Ti3TaZn2C2 (P3m1)

Ti3TaZn2C2 was built from Ti3TaIn2C2 (P3m1; itself a constructed crystal) by replacing In by Zn.

Method
The geometry is from r2SCAN (our DFT code, 500 eV cutoff) under symmetry constraints. Values from the hybrid HISS+SOC (our DFT code) and PBEsol (our DFT code) follow a separate relaxation.

Computing times, on virtual CPUs of a shared AMD EPYC server
Method | k-points | One run
r2SCAN (our DFT code) | 13×13×3 | 99 s on 1 CPU
PBEsol (our DFT code) | 13×13×3 | 61 s on 1 CPU
SCAN (VASP) | 13×13×3 | not given
HISS+SOC (our DFT code) | 11×11×3 | 4.4 min on 16 CPUs
RPA@r2SCAN (VASP) | n/a | not given
PBEsol+DMFT (w2dynamics) | 14×14×4 | not given
One run is the wall time to compute the 8-atom cell from scratch, at fixed geometry with those k-points, plus any analysis of its bands, orbitals and charges, which differs between methods. The RPA's time for a cell covers about twenty starts of its program, on the primitive cell and several k-meshes, which count as one run. DMFT's k-points and times are for primitive cells, which can have fewer atoms, and one run covers its bands and all the iterations of its loop.

The formation energy's elemental references include diamond-cubic C. HISS+SOC tends to make a metal's bands too wide and its moments too large, so a GGA is often nearer to measurement. HISS is a doubly range-separated hybrid on PBE, with exact exchange only at middle range. The density of states is a broadened average over interpolated bands, and can be 20% or more from the value at the Fermi level itself.

Structure
The crystal is trigonal (P3m1). Its primitive cell in POSCAR format:
Ti3TaZn2C2
1.0
3.0659 0 0
-1.5329 2.6551 0
0 0 13.5961
C Ti Zn Ta
2 3 2 1
Direct
0.6667 0.3333 0.4186
0.6667 0.3333 0.922
0 0 0.0053
0 0 0.334
0.3333 0.6667 0.5022
0 0 0.6658
0.3333 0.6667 0.1692
0.3333 0.6667 0.8308

Properties
Property | Method and value
Formation energy (eV/atom) | r2SCAN gives −0.617, PBEsol gives −0.564
Volume per atom (Å³) | r2SCAN gives 13.83, HISS+SOC gives 13.69, PBEsol gives 13.56
Bulk modulus (GPa) | r2SCAN gives 144, PBEsol gives 145
Density of states at E_F (states/eV per atom) | r2SCAN gives 0.53, HISS+SOC gives 0.38, PBEsol gives 0.62
Shear modulus (GPa) | r2SCAN gives 86, PBEsol gives 80
Debye temperature from elasticity (K) | r2SCAN gives 476, PBEsol gives 457

It has no band gap in r2SCAN, and the states at the Fermi level are mainly Ti d. It has none in HISS+SOC either. GAM in the program VASP disagrees on the formation energy, giving −0.207 eV/atom. Dynamical mean-field theory (PBEsol+DMFT in w2dynamics; U = 3.7 eV and J = 0.57 eV on Ti d) describes the paramagnet at 600 K. Such results depend on U and J. The paramagnet is a Fermi liquid. It has a mass enhancement of 1.1 and no large unscreened d moment.

Stability
At 0 K, PBEsol finds no imaginary vibration at the zone centre. The RPA's numerical error is about 5 meV per atom in a crystal with a clear gap and 15 in one without, or at times three times that, so it doesn't resolve smaller differences. In RPA@r2SCAN (VASP), at the r2SCAN geometry, this crystal's formation energy from the elements is −0.542 eV/atom.